Relaxed structures from a DFT study of these cases:
- bis(cyclopentadienyl)dihydridomolybdenum adsorbed on a full inhibitor layer of acetylacetone (enol) (bound by Hacac + NH2* → C5H7O2* + NH3; 3.4 per nm²) on amorphous Si3N4 with 4.3 NH2 and 4.3 NH per nm²
- the reaction [C5H7O2]* + MoCp2H2 → H* + [C5H7O2]MoH(C5H5)2 (MoCp2H2 = bis(cyclopentadienyl)dihydridomolybdenum) at a full inhibitor layer of acetylacetone (enol) (bound by Hacac + NH2* → C5H7O2* + NH3; 3.4 per nm²) on amorphous Si3N4 with 4.3 NH2 and 4.3 NH per nm²
- the reaction N-H* + MoCp2H2 → N-MoH(C5H5)2* + H2 (MoCp2H2 = bis(cyclopentadienyl)dihydridomolybdenum) at a full inhibitor layer of acetylacetone (enol) (bound by Hacac + NH2* → C5H7O2* + NH3; 3.4 per nm²) on amorphous Si3N4 with 4.3 NH2 and 4.3 NH per nm²
- the reaction N-H* + MoCp2H2 → N-MoH2(C5H5)* + CpH (MoCp2H2 = bis(cyclopentadienyl)dihydridomolybdenum) at a full inhibitor layer of acetylacetone (enol) (bound by Hacac + NH2* → C5H7O2* + NH3; 3.4 per nm²) on amorphous Si3N4 with 4.3 NH2 and 4.3 NH per nm²
- bis(cyclopentadienyl)dihydridomolybdenum adsorbed on a full inhibitor layer of acetylacetone (enol) (bound by Hacac + NH2* → C5H7O2* + NH3; 3.4 per nm²), less one molecule per cell, on amorphous Si3N4 with 4.3 NH2 and 4.3 NH per nm²
- the reaction N-H* + MoCp2H2 → N-MoH2(C5H5)* + CpH (MoCp2H2 = bis(cyclopentadienyl)dihydridomolybdenum) at a full inhibitor layer of acetylacetone (enol) (bound by Hacac + NH2* → C5H7O2* + NH3; 3.4 per nm²), less one molecule per cell, on amorphous Si3N4 with 4.3 NH2 and 4.3 NH per nm²
- the reaction N-H* + MoCp2H2 → N-MoH(C5H5)2* + H2 (MoCp2H2 = bis(cyclopentadienyl)dihydridomolybdenum) at a full inhibitor layer of acetylacetone (enol) (bound by Hacac + NH2* → C5H7O2* + NH3; 3.4 per nm²), less one molecule per cell, on amorphous Si3N4 with 4.3 NH2 and 4.3 NH per nm²
- the reaction [C5H7O2]* + MoCp2H2 → H* + [C5H7O2]MoH(C5H5)2 (MoCp2H2 = bis(cyclopentadienyl)dihydridomolybdenum) at a full inhibitor layer of acetylacetone (enol) (bound by Hacac + NH2* → C5H7O2* + NH3; 3.4 per nm²), less one molecule per cell, on amorphous Si3N4 with 4.3 NH2 and 4.3 NH per nm²

They can include metastable forms and reference structures, such as a clean host or a free molecule. Learned potentials proposed many of the starting structures, and made any amorphous part.

A slab (C15H43N43O6Si31), relaxed in r2SCAN+rVV10 with the first 39 atoms held:
138
Lattice="10.7284 0 0 0.5929 10.8538 0 0 0 27.5" pbc="T T F"
H 2.188 4.547 6
H 5.754 2.33 6.18
H 10.494 4.261 6.169
H 3.997 7.335 6.398
H 6.981 8.052 6.417
H 3.483 2.948 6.589
H 6.258 10.457 6.727
H 5.228 4.859 6.786
Si 1.007 4.577 6.898
H 1.956 8.568 7.009
H 10.335 1.802 7.178
N 3.734 6.919 7.282
Si 5.192 1.868 7.478
N 3.711 2.662 7.536
N 8.811 6.255 7.483
H 2.967 10.382 7.474
N 5.474 0.144 7.553
H 8.732 0.884 7.605
H 11.187 8.916 7.608
N 0.959 6.191 7.706
Si 7.428 7.49 7.714
N 8.138 0.096 7.828
Si 4.791 5.75 7.882
Si 2.231 7.385 7.867
N 10.335 8.554 8.019
N 1.193 3.546 8.275
Si 10.277 6.88 8.401
N 3.258 10.443 8.433
Si 10.619 2.415 8.501
N 6.178 6.616 8.522
Si 6.697 0.455 8.707
N 6.376 2.136 8.839
Si 2.889 3.427 8.774
Si 9.291 9.658 8.783
Si 8.696 4.95 8.914
N 7.897 8.588 8.904
N 9.094 3.269 8.985
N 3.942 4.813 9.137
N 2.371 7.853 9.543
Si 2.257 0.797 9.61
N 0.536 1.133 9.557
Si 3.486 9.263 9.632
Si 7.501 3.026 9.841
N 9.794 5.965 9.79
N 7.275 4.738 9.895
N 3.065 2.267 10.002
N 4.986 8.64 10.011
Si 6.645 8.918 10.039
Si 6.426 6.198 10.214
N 7.107 10.53 10.346
N 9.652 10.507 10.322
Si 3.931 5.097 10.825
N 3.423 10.568 10.798
Si 10.534 0.257 10.902
Si 1.961 7.077 11.108
N 7.053 7.584 11.088
N 5.012 6.294 11.237
N 2.311 5.346 11.314
N 7.801 2.451 11.456
Si 10.022 5.761 11.456
Si 8.427 10.339 11.516
Si 3.665 2.449 11.618
N 4.649 3.788 11.582
Si 4.7 7.953 11.621
N 0.971 9.685 11.643
N 11.101 7.063 11.741
N 10.516 4.124 11.811
N 3.036 7.992 12.14
N 4.746 1.269 12.236
Si 4.39 10.699 12.24
N 10.506 1.363 12.263
Si 9.444 2.77 12.297
Si 1.43 4.24 12.35
H 5.155 3.994 12.441
Si 10.644 8.57 12.444
N 8.956 8.863 12.39
Si 6.465 1.774 12.545
N 8.722 6.038 12.544
Si 7.913 7.516 12.533
N 2.225 2.71 12.595
N 5.292 9.278 12.595
N 7.4 0.393 12.906
Si 2.154 9.346 12.877
Si 1.287 1.371 13.207
H 8.551 5.325 13.244
N 2.959 10.827 13.304
H 5.221 9.032 13.588
H 3.721 6.051 13.749
H 7.822 10.663 13.714
N 6.213 2.905 13.806
N 9.056 3.186 13.914
O 1.243 4.888 13.893
O 6.948 7.565 13.912
N 0.873 8.773 13.893
H 3.839 4.319 14.091
H 7.029 3.381 14.175
H 9.735 3.747 14.43
H 8.792 2.408 14.507
H 5.519 2.698 14.507
C 3.54 5.284 14.505
H 1.001 8.077 14.617
O 0.8 1.607 14.779
H 9.48 0.116 14.906
C 2.097 5.23 14.856
O 4.3 8.252 14.973
H 9.295 8.421 14.967
H 3.472 1.546 15.136
C 7.281 7.782 15.192
H 9.101 6.692 15.273
H 4.155 5.504 15.375
C 8.722 7.683 15.533
C 1.505 1.205 15.865
C 9.29 0.202 15.978
C 2.86 1.809 16.005
H 2.771 2.899 16.036
O 10.116 4.843 16.023
C 4.917 8.21 16.039
C 1.661 5.517 16.113
H 9.175 1.264 16.207
C 6.353 8.059 16.154
H 8.977 10.512 16.243
C 0.314 5.38 16.632
H 8.903 7.869 16.589
C 1.006 0.327 16.76
H 2.416 5.867 16.806
C 11.041 10.49 16.76
H 3.358 1.462 16.909
H 6.757 8.152 17.155
H 3.1 8.467 17.15
C 4.161 8.32 17.342
O 10.898 9.48 17.444
H 1.661 0.032 17.571
H 4.311 7.417 17.942
H 4.549 9.151 17.937
C 10.819 5.953 18.009
H 10.919 7.043 17.97
H 9.825 5.689 18.366
H 0.847 5.59 18.709

A slab (C25H55MoN43O6Si31), relaxed in r2SCAN+rVV10 with the first 39 atoms held:
161
Lattice="10.7284 0 0 0.5929 10.8538 0 0 0 30" pbc="T T F"
H 2.188 4.547 6
H 5.754 2.33 6.18
H 10.494 4.261 6.169
H 3.997 7.335 6.398
H 6.981 8.052 6.417
H 3.483 2.948 6.589
H 6.258 10.457 6.727
H 5.228 4.859 6.786
Si 1.007 4.577 6.898
H 1.956 8.568 7.009
H 10.335 1.802 7.178
N 3.734 6.919 7.282
Si 5.192 1.868 7.478
N 3.711 2.662 7.536
N 8.811 6.255 7.483
H 2.967 10.382 7.474
N 5.474 0.144 7.553
H 8.732 0.884 7.606
H 11.187 8.916 7.608
N 0.959 6.191 7.706
Si 7.428 7.49 7.714
N 8.138 0.096 7.828
Si 4.791 5.75 7.882
Si 2.231 7.385 7.867
N 10.335 8.554 8.019
N 1.193 3.546 8.275
Si 10.277 6.88 8.401
N 3.258 10.443 8.433
Si 10.619 2.415 8.501
N 6.178 6.616 8.522
Si 6.697 0.455 8.707
N 6.376 2.136 8.839
Si 2.889 3.427 8.774
Si 9.291 9.658 8.783
Si 8.696 4.95 8.914
N 7.897 8.588 8.904
N 9.094 3.269 8.985
N 3.942 4.813 9.137
N 2.371 7.853 9.543
Si 2.26 0.8 9.616
N 0.538 1.143 9.573
Si 3.479 9.267 9.638
N 9.792 5.968 9.781
Si 7.492 3.027 9.875
N 7.273 4.744 9.89
N 3.088 2.264 9.997
N 4.982 8.643 9.996
Si 6.637 8.926 10.024
Si 6.428 6.201 10.212
N 7.1 10.53 10.339
N 9.648 10.503 10.315
Si 3.946 5.083 10.83
N 3.419 10.57 10.811
Si 10.515 0.272 10.909
Si 1.974 7.065 11.087
N 7.027 7.603 11.095
N 5.017 6.289 11.237
N 2.324 5.339 11.311
Si 10.027 5.755 11.438
N 7.777 2.517 11.524
Si 8.415 10.304 11.499
Si 3.674 2.433 11.622
N 4.654 3.781 11.624
Si 4.722 7.958 11.602
N 0.39 7.043 11.72
N 0.96 9.701 11.654
N 10.522 4.125 11.788
N 3.046 8.008 12.097
N 4.745 1.261 12.254
N 10.465 1.369 12.284
Si 9.42 2.802 12.307
Si 1.428 4.228 12.32
Si 4.387 10.702 12.26
Si 10.667 8.542 12.425
N 8.986 8.834 12.373
N 2.186 2.689 12.531
H 5.117 3.989 12.504
N 8.716 6.026 12.509
Si 7.923 7.51 12.518
N 5.269 9.271 12.606
Si 6.449 1.762 12.696
N 7.316 0.298 12.861
Si 2.161 9.347 12.854
Si 1.271 1.38 13.209
H 8.546 5.278 13.178
N 2.936 10.835 13.325
H 3.41 6.542 13.52
H 5.254 9.035 13.604
H 7.772 0.081 13.729
N 9.118 3.333 13.918
O 1.251 4.844 13.904
H 3.892 4.874 13.872
O 6.968 7.563 13.912
N 0.927 8.682 13.863
N 6.32 2.676 14.116
H 7.068 3.361 14.08
H 9.905 0.005 14.266
C 3.437 5.77 14.29
H 9.914 3.763 14.387
H 3.398 2.944 14.454
H 1.082 7.944 14.538
H 8.686 2.697 14.578
H 4.124 2.87 14.605
C 2.061 5.477 14.741
H 6.715 10.592 14.745
O 0.784 1.732 14.754
H 9.463 7.778 14.921
H 9.249 9.867 15.043
H 6.107 5.087 15.086
H 4.043 6.142 15.105
H 8.936 6.124 15.162
C 7.356 7.546 15.193
O 4.486 8.489 15.165
C 9.972 10.667 15.191
H 3.722 0.646 15.458
H 8.866 0.74 15.464
C 8.757 7.153 15.473
C 5.866 0.092 15.731
C 1.089 1.426 16.025
C 1.649 5.888 15.982
C 4.594 0.624 16.093
C 6.12 4.663 16.077
H 7.775 2.056 16.197
C 6.504 7.815 16.222
C 5.117 8.214 16.188
H 2.89 2.546 16.313
O 10.361 4.693 16.262
C 10.876 10.29 16.323
Mo 6.131 2.301 16.37
H 8.31 4.417 16.483
H 3.948 4.474 16.532
H 2.361 6.495 16.527
H 8.986 7.256 16.529
H 1.388 3.411 16.555
C 0.628 0.337 16.684
C 1.887 2.461 16.725
C 0.441 5.53 16.678
C 4.975 4.299 16.808
C 7.283 4.27 16.78
C 6.702 0.054 16.871
H 8.298 10.524 16.928
O 10.605 9.327 17.043
H 6.937 7.703 17.208
H 3.414 8.669 17.405
C 4.684 0.953 17.476
C 4.426 8.284 17.529
H 1.006 0.189 17.689
H 1.93 2.266 17.795
C 5.988 0.609 17.95
H 11.014 7.26 17.949
C 6.865 3.646 17.998
C 5.435 3.663 18.009
C 10.979 6.171 18.031
H 4.397 7.288 17.983
H 3.889 1.353 18.079
H 4.989 8.927 18.211
H 10.032 5.852 18.463
H 1.067 5.869 18.695
H 4.807 3.318 18.813
H 7.52 3.297 18.78
H 6.365 0.743 18.952

A slab (C25H53MoN43O6Si31), relaxed in r2SCAN+rVV10 with the first 39 atoms held:
159
Lattice="10.7284 0 0 0.5929 10.8538 0 0 0 30" pbc="T T F"
H 2.188 4.547 6
H 5.754 2.33 6.18
H 10.494 4.261 6.169
H 3.997 7.335 6.398
H 6.981 8.052 6.417
H 3.483 2.948 6.589
H 6.258 10.457 6.727
H 5.228 4.859 6.786
Si 1.007 4.577 6.898
H 1.956 8.568 7.009
H 10.335 1.802 7.178
N 3.734 6.919 7.282
Si 5.192 1.868 7.478
N 3.711 2.662 7.536
N 8.811 6.255 7.483
H 2.967 10.382 7.474
N 5.474 0.144 7.553
H 8.732 0.884 7.606
H 11.187 8.916 7.608
N 0.959 6.191 7.706
Si 7.428 7.49 7.714
N 8.138 0.096 7.828
Si 4.791 5.75 7.882
Si 2.231 7.385 7.867
N 10.335 8.554 8.019
N 1.193 3.546 8.275
Si 10.277 6.88 8.401
N 3.258 10.443 8.433
Si 10.619 2.415 8.501
N 6.178 6.616 8.522
Si 6.697 0.455 8.707
N 6.376 2.136 8.839
Si 2.889 3.427 8.774
Si 9.291 9.658 8.783
Si 8.696 4.95 8.914
N 7.897 8.588 8.904
N 9.094 3.269 8.985
N 3.942 4.813 9.137
N 2.371 7.853 9.543
Si 2.26 0.799 9.616
N 0.537 1.135 9.557
Si 3.483 9.265 9.634
N 9.794 5.965 9.782
Si 7.492 3.029 9.87
N 7.273 4.745 9.888
N 3.069 2.271 10.012
N 4.984 8.642 10.004
Si 6.641 8.923 10.031
Si 6.43 6.202 10.212
N 7.1 10.531 10.346
N 9.645 10.502 10.314
Si 3.949 5.081 10.825
N 3.42 10.566 10.807
Si 10.516 0.27 10.895
Si 1.975 7.066 11.09
N 7.038 7.597 11.095
N 5.017 6.29 11.235
N 2.324 5.338 11.304
Si 10.032 5.758 11.44
N 7.778 2.519 11.513
Si 8.416 10.318 11.507
Si 3.678 2.44 11.634
N 4.662 3.783 11.616
Si 4.713 7.955 11.611
N 0.964 9.703 11.645
N 0.389 7.052 11.715
N 10.533 4.127 11.794
N 3.043 7.994 12.116
N 4.749 1.256 12.243
N 10.475 1.38 12.251
Si 9.421 2.804 12.295
Si 1.437 4.236 12.331
Si 4.39 10.7 12.252
Si 10.664 8.552 12.42
N 8.983 8.846 12.38
H 5.101 3.991 12.512
N 8.727 6.032 12.518
Si 7.927 7.513 12.521
N 2.224 2.711 12.601
N 5.27 9.269 12.61
Si 6.443 1.781 12.685
N 7.337 0.327 12.873
Si 2.161 9.347 12.852
Si 1.266 1.38 13.187
H 8.558 5.286 13.19
H 3.622 6.043 13.309
N 2.939 10.839 13.314
H 5.243 9.031 13.607
H 7.802 0.107 13.738
N 9.095 3.337 13.903
O 1.256 4.903 13.892
O 6.971 7.559 13.916
N 0.916 8.7 13.861
H 7.002 3.424 14.038
N 6.244 2.749 14.062
H 3.919 4.543 14.207
C 3.53 5.567 14.279
H 9.889 3.754 14.384
H 1.081 7.954 14.525
H 10.536 10.686 14.469
H 8.631 2.712 14.552
O 0.656 1.645 14.698
C 2.115 5.504 14.703
H 6.756 10.636 14.73
H 9.462 7.857 14.875
H 4.123 6.136 14.981
H 6.138 5.166 15.11
H 8.971 6.214 15.232
C 7.364 7.602 15.195
O 4.457 8.414 15.153
H 3.7 0.664 15.273
H 9.251 9.882 15.382
C 9.984 10.685 15.398
H 8.893 0.799 15.49
C 8.777 7.258 15.48
C 5.838 0.148 15.69
H 2.9 2.673 15.764
C 1.729 6.003 15.919
C 4.53 0.661 15.962
C 1.087 1.554 15.962
H 7.684 2.067 16.085
H 1.433 3.574 16.117
C 6.141 4.711 16.086
C 6.51 7.878 16.22
C 5.108 8.223 16.183
Mo 6.056 2.341 16.307
O 10.424 4.854 16.266
C 1.979 2.666 16.352
H 2.475 6.59 16.44
H 8.322 4.389 16.463
H 9.018 7.426 16.527
H 3.966 4.599 16.574
C 0.522 5.691 16.645
C 10.883 10.504 16.586
C 0.632 0.607 16.814
C 7.294 4.256 16.765
C 4.988 4.367 16.818
C 6.59 0.121 16.893
H 8.189 10.619 17.027
H 6.954 7.821 17.206
C 4.521 0.99 17.343
H 2.208 2.666 17.416
H 3.422 8.739 17.402
O 10.639 9.631 17.421
C 4.426 8.337 17.526
H 1.053 0.59 17.813
C 5.786 0.659 17.91
H 3.688 1.395 17.89
H 11.087 7.463 17.86
C 6.866 3.602 17.962
C 5.437 3.674 17.991
C 0.362 6.376 17.979
H 4.375 7.347 17.993
H 5.005 8.974 18.198
H 10.169 6.049 18.456
H 1.211 6.129 18.625
H 7.515 3.202 18.725
H 4.804 3.32 18.789
H 6.087 0.815 18.934

A slab (C15H43N43O6Si31), relaxed in r2SCAN+rVV10 with the first 39 atoms held:
138
Lattice="10.7284 0 0 0.5929 10.8538 0 0 0 27.5" pbc="T T F"
H 2.188 4.547 6
H 5.754 2.33 6.18
H 10.494 4.261 6.169
H 3.997 7.335 6.398
H 6.981 8.052 6.417
H 3.483 2.948 6.589
H 6.258 10.457 6.727
H 5.228 4.859 6.786
Si 1.007 4.577 6.898
H 1.956 8.568 7.009
H 10.335 1.802 7.178
N 3.734 6.919 7.282
Si 5.192 1.868 7.478
N 3.711 2.662 7.536
N 8.811 6.255 7.483
H 2.967 10.382 7.474
N 5.474 0.144 7.553
H 8.732 0.884 7.605
H 11.187 8.916 7.608
N 0.959 6.191 7.706
Si 7.428 7.49 7.714
N 8.138 0.096 7.828
Si 4.791 5.75 7.882
Si 2.231 7.385 7.867
N 10.335 8.554 8.019
N 1.193 3.546 8.275
Si 10.277 6.88 8.401
N 3.258 10.443 8.433
Si 10.619 2.415 8.501
N 6.178 6.616 8.522
Si 6.697 0.455 8.707
N 6.376 2.136 8.839
Si 2.889 3.427 8.774
Si 9.291 9.658 8.783
Si 8.696 4.95 8.914
N 7.897 8.588 8.904
N 9.094 3.269 8.985
N 3.942 4.813 9.137
N 2.371 7.853 9.543
N 0.545 1.136 9.549
Si 2.264 0.796 9.614
Si 3.49 9.261 9.631
Si 7.5 3.027 9.841
N 9.784 5.974 9.791
N 7.273 4.739 9.891
N 3.065 2.27 10.009
N 4.984 8.627 10.011
Si 6.642 8.919 10.038
Si 6.425 6.196 10.216
N 7.104 10.531 10.337
N 9.649 10.532 10.304
Si 3.936 5.091 10.828
N 3.427 10.56 10.803
Si 10.531 0.266 10.883
Si 1.967 7.076 11.105
N 7.048 7.584 11.091
N 2.315 5.347 11.312
N 5.017 6.287 11.253
Si 10.02 5.765 11.45
N 7.795 2.459 11.457
Si 8.431 10.351 11.502
Si 3.661 2.45 11.629
N 4.645 3.789 11.605
Si 4.714 7.95 11.631
N 0.973 9.686 11.605
N 11.111 7.058 11.741
N 10.507 4.125 11.803
N 3.043 7.995 12.143
N 4.739 1.267 12.236
N 10.499 1.366 12.246
Si 9.43 2.772 12.292
Si 1.423 4.242 12.335
N 8.973 8.869 12.334
Si 4.383 10.705 12.255
Si 10.646 8.578 12.417
Si 6.463 1.759 12.547
H 5.13 3.985 12.479
N 8.705 6.024 12.536
Si 7.944 7.526 12.515
N 2.218 2.719 12.605
N 5.268 9.282 12.598
Si 2.143 9.363 12.842
N 7.395 0.379 12.891
Si 1.27 1.379 13.197
N 2.94 10.839 13.303
H 8.914 5.62 13.445
H 5.739 9.276 13.5
H 7.782 10.659 13.702
N 6.213 2.866 13.831
H 3.667 6.074 13.775
N 9.071 3.117 13.94
O 1.209 4.92 13.86
O 7.099 7.761 13.923
N 0.872 8.788 13.865
H 7.085 3.244 14.196
H 6.217 5.329 14.259
H 9.679 3.801 14.382
H 3.794 4.448 14.448
H 9.026 2.297 14.531
H 5.612 2.519 14.568
C 3.417 5.457 14.644
H 0.987 8.076 14.575
H 9.619 0.188 14.777
O 0.732 1.616 14.751
C 1.942 5.442 14.827
C 6.712 7.223 15.077
H 7.712 5.365 15.197
C 6.688 5.745 15.151
O 6.406 10.182 15.159
H 3.378 1.488 15.307
O 9.804 5.674 15.359
H 3.914 5.871 15.518
H 9.184 9.92 15.696
C 9.781 10.831 15.75
C 1.349 1.284 15.904
C 1.35 5.954 15.945
H 8.511 0.795 16.028
H 2.654 2.957 15.979
H 6.157 5.402 16.038
C 2.708 1.869 16.085
C 6.375 8.018 16.13
C 10.651 6.038 16.181
C 6.407 9.467 16.165
H 2.006 6.347 16.711
C 0.76 0.513 16.846
C 10.801 10.666 16.847
H 3.121 1.621 17.061
H 6.141 7.507 17.056
H 5.705 0.311 17.464
C 10.219 6.642 17.488
H 10.376 7.727 17.468
C 6.476 10.093 17.533
H 1.335 0.339 17.748
H 9.16 6.451 17.651
O 10.535 9.935 17.8
H 7.479 9.924 17.941
H 5.766 9.633 18.223
H 10.808 6.256 18.323

A slab (C15H43N43O6Si31), relaxed in r2SCAN+rVV10 with the first 39 atoms held:
138
Lattice="10.7284 0 0 0.5929 10.8538 0 0 0 27.5" pbc="T T F"
H 2.188 4.547 6
H 5.754 2.33 6.18
H 10.494 4.261 6.169
H 3.997 7.335 6.398
H 6.981 8.052 6.417
H 3.483 2.948 6.589
H 6.258 10.457 6.727
H 5.228 4.859 6.786
Si 1.007 4.577 6.898
H 1.956 8.568 7.009
H 10.335 1.802 7.178
N 3.734 6.919 7.282
Si 5.192 1.868 7.478
N 3.711 2.662 7.536
N 8.811 6.255 7.483
H 2.967 10.382 7.474
N 5.474 0.144 7.553
H 8.732 0.884 7.605
H 11.187 8.916 7.608
N 0.959 6.191 7.706
Si 7.428 7.49 7.714
N 8.138 0.096 7.828
Si 4.791 5.75 7.882
Si 2.231 7.385 7.867
N 10.335 8.554 8.019
N 1.193 3.546 8.275
Si 10.277 6.88 8.401
N 3.258 10.443 8.433
Si 10.619 2.415 8.501
N 6.178 6.616 8.522
Si 6.697 0.455 8.707
N 6.376 2.136 8.839
Si 2.889 3.427 8.774
Si 9.291 9.658 8.783
Si 8.696 4.95 8.914
N 7.897 8.588 8.904
N 9.094 3.269 8.985
N 3.942 4.813 9.137
N 2.371 7.853 9.543
Si 2.263 0.796 9.614
N 0.544 1.136 9.551
Si 3.49 9.26 9.631
Si 7.499 3.026 9.842
N 9.784 5.974 9.792
N 7.273 4.739 9.891
N 3.065 2.27 10.008
N 4.984 8.627 10.011
Si 6.643 8.92 10.038
Si 6.426 6.197 10.216
N 7.105 10.532 10.337
N 9.649 10.531 10.305
Si 3.936 5.091 10.828
N 3.428 10.561 10.803
Si 10.531 0.265 10.885
Si 1.967 7.076 11.106
N 7.046 7.585 11.093
N 2.315 5.346 11.31
N 5.016 6.287 11.251
N 7.795 2.459 11.458
Si 10.02 5.765 11.451
Si 8.431 10.351 11.504
Si 3.662 2.449 11.628
N 4.644 3.789 11.605
Si 4.715 7.95 11.631
N 0.972 9.684 11.605
N 11.111 7.057 11.744
N 10.508 4.125 11.803
N 3.043 7.994 12.144
N 4.74 1.267 12.237
N 10.498 1.365 12.248
Si 9.431 2.771 12.293
Si 1.424 4.239 12.331
N 8.971 8.869 12.338
Si 4.383 10.705 12.254
Si 10.645 8.577 12.42
Si 6.464 1.759 12.547
H 5.132 3.985 12.477
N 8.705 6.025 12.537
Si 7.941 7.526 12.517
N 2.216 2.716 12.602
N 5.271 9.283 12.595
Si 2.143 9.362 12.843
N 7.395 0.38 12.892
Si 1.271 1.377 13.2
N 2.941 10.837 13.304
H 8.892 5.601 13.441
H 5.726 9.275 13.505
H 3.693 6.042 13.748
H 7.777 10.658 13.701
N 6.217 2.87 13.829
N 9.075 3.127 13.94
O 1.218 4.917 13.857
O 7.084 7.749 13.922
N 0.871 8.792 13.867
H 7.091 3.25 14.187
H 6.266 5.313 14.308
H 9.688 3.809 14.378
H 3.796 4.408 14.404
H 9.026 2.31 14.535
H 5.624 2.522 14.572
C 3.442 5.422 14.614
H 0.98 8.09 14.587
H 9.616 0.171 14.758
O 0.737 1.612 14.755
C 1.97 5.431 14.812
C 6.74 7.225 15.095
O 6.39 10.179 15.146
H 7.765 5.383 15.243
C 6.735 5.747 15.191
H 3.382 1.475 15.306
O 9.845 5.669 15.388
H 3.956 5.817 15.487
H 9.131 9.968 15.694
C 9.775 10.846 15.736
C 1.353 1.255 15.903
C 1.397 5.96 15.935
H 8.554 0.848 16.011
H 2.66 2.927 16.019
C 2.714 1.837 16.095
H 6.214 5.413 16.086
C 6.423 8.029 16.147
C 10.705 6.059 16.185
C 6.421 9.477 16.162
H 2.069 6.355 16.685
C 0.764 0.467 16.83
C 10.794 10.637 16.825
H 3.13 1.563 17.062
H 6.223 7.526 17.085
H 9.555 7.478 17.286
H 5.668 0.332 17.438
C 10.269 6.678 17.487
C 6.488 10.125 17.52
H 1.339 0.275 17.728
O 10.517 9.893 17.764
H 7.506 10.008 17.909
H 9.751 5.914 18.074
H 11.089 7.09 18.072
H 5.814 9.644 18.23

A slab (C25H55MoN43O6Si31), relaxed in r2SCAN+rVV10 with the first 39 atoms held:
161
Lattice="10.7284 0 0 0.5929 10.8538 0 0 0 30" pbc="T T F"
H 2.188 4.547 6
H 5.754 2.33 6.18
H 10.494 4.261 6.169
H 3.997 7.335 6.398
H 6.981 8.052 6.417
H 3.483 2.948 6.589
H 6.258 10.457 6.727
H 5.228 4.859 6.786
Si 1.007 4.577 6.898
H 1.956 8.568 7.009
H 10.335 1.802 7.178
N 3.734 6.919 7.282
Si 5.192 1.868 7.478
N 3.711 2.662 7.536
N 8.811 6.255 7.483
H 2.967 10.382 7.474
N 5.474 0.144 7.553
H 8.732 0.884 7.606
H 11.187 8.916 7.608
N 0.959 6.191 7.706
Si 7.428 7.49 7.714
N 8.138 0.096 7.828
Si 4.791 5.75 7.882
Si 2.231 7.385 7.867
N 10.335 8.554 8.019
N 1.193 3.546 8.275
Si 10.277 6.88 8.401
N 3.258 10.443 8.433
Si 10.619 2.415 8.501
N 6.178 6.616 8.522
Si 6.697 0.455 8.707
N 6.376 2.136 8.839
Si 2.889 3.427 8.774
Si 9.291 9.658 8.783
Si 8.696 4.95 8.914
N 7.897 8.588 8.904
N 9.094 3.269 8.985
N 3.942 4.813 9.137
N 2.371 7.853 9.543
N 0.539 1.129 9.545
Si 2.259 0.795 9.615
Si 3.485 9.263 9.634
Si 7.501 3.027 9.844
N 9.797 5.965 9.789
N 7.273 4.74 9.89
N 3.067 2.266 10.003
N 4.98 8.634 10.013
Si 6.638 8.923 10.033
Si 6.423 6.198 10.213
N 7.105 10.532 10.341
N 9.646 10.506 10.313
Si 3.939 5.093 10.826
N 3.416 10.562 10.812
Si 10.527 0.259 10.883
Si 1.966 7.082 11.108
N 7.039 7.59 11.083
N 5.015 6.291 11.25
N 2.32 5.353 11.317
N 7.799 2.46 11.46
Si 10.033 5.752 11.45
Si 8.427 10.331 11.512
Si 3.674 2.448 11.619
N 4.659 3.787 11.588
Si 4.715 7.955 11.633
N 0.961 9.681 11.615
N 10.521 4.116 11.813
N 11.11 7.055 11.752
N 3.04 8.001 12.148
N 4.746 1.264 12.233
N 10.5 1.357 12.234
Si 9.442 2.755 12.301
Si 1.438 4.235 12.331
Si 4.377 10.709 12.265
Si 10.637 8.571 12.432
N 8.954 8.844 12.369
Si 6.472 1.751 12.543
H 5.148 3.981 12.46
N 8.713 6.012 12.514
Si 7.923 7.494 12.507
N 2.238 2.723 12.59
N 5.269 9.286 12.603
Si 2.137 9.373 12.846
N 7.409 0.377 12.893
Si 1.266 1.403 13.222
H 8.647 5.367 13.291
N 2.937 10.841 13.326
H 5.716 9.254 13.517
H 3.716 6.086 13.631
H 7.829 10.681 13.727
N 6.217 2.856 13.825
N 9.112 3.147 13.939
O 1.244 4.908 13.878
O 6.96 7.569 13.862
N 0.866 8.791 13.881
H 7.07 3.228 14.228
H 9.74 3.806 14.391
H 3.829 4.478 14.356
H 6.234 5.191 14.408
H 5.586 2.534 14.547
C 3.483 5.502 14.526
H 1.013 8.029 14.532
H 0.83 1.744 14.589
H 8.857 2.418 14.597
C 2.015 5.518 14.754
C 6.883 7.081 15.098
H 7.82 5.18 15.191
C 6.815 5.609 15.228
O 6.548 10.021 15.153
H 4.018 5.929 15.372
O 9.908 5.65 15.546
C 1.472 6.159 15.835
H 2.346 2.488 15.937
H 4.552 0.948 16.023
C 10.793 6.254 16.149
C 6.884 9.351 16.137
H 6.374 5.311 16.179
C 6.852 7.91 16.175
H 9.945 0.052 16.326
H 1.67 9.636 16.35
H 3.151 10.591 16.392
C 3.244 2.698 16.501
H 2.168 6.677 16.485
C 4.37 1.851 16.59
O 8.359 1.98 16.714
H 10.249 8.194 16.844
C 10.351 0.808 16.989
C 2.283 10.28 16.979
H 6.868 7.433 17.148
H 8.047 10.833 17.117
C 9.504 1.944 17.207
C 10.419 7.2 17.272
C 0.916 0.628 17.438
C 3.418 3.801 17.367
C 7.315 10.066 17.387
C 5.285 2.464 17.513
H 2.715 4.605 17.501
H 10.914 3.524 17.586
H 6.294 2.127 17.699
H 9.489 6.869 17.731
H 2.659 9.717 17.839
H 6.446 10.593 17.783
C 9.981 3.136 18.001
C 4.696 3.67 18
H 9.21 3.905 17.967
H 0.477 7.293 18.023
H 7.714 9.399 18.151
O 1.472 1.474 18.252
Mo 3.466 1.949 18.742
H 5.15 4.389 18.663
H 10.211 2.855 19.031
H 4.786 9.852 19.185
H 2.577 3.191 19.411
H 6.066 0.895 19.674
C 4.64 10.772 19.726
C 5.033 0.935 19.975
H 2.503 10.681 20.308
C 2.865 0.326 20.378
C 4.432 1.966 20.764
C 3.077 1.571 21.007
H 4.92 2.837 21.17
H 2.344 2.128 21.566
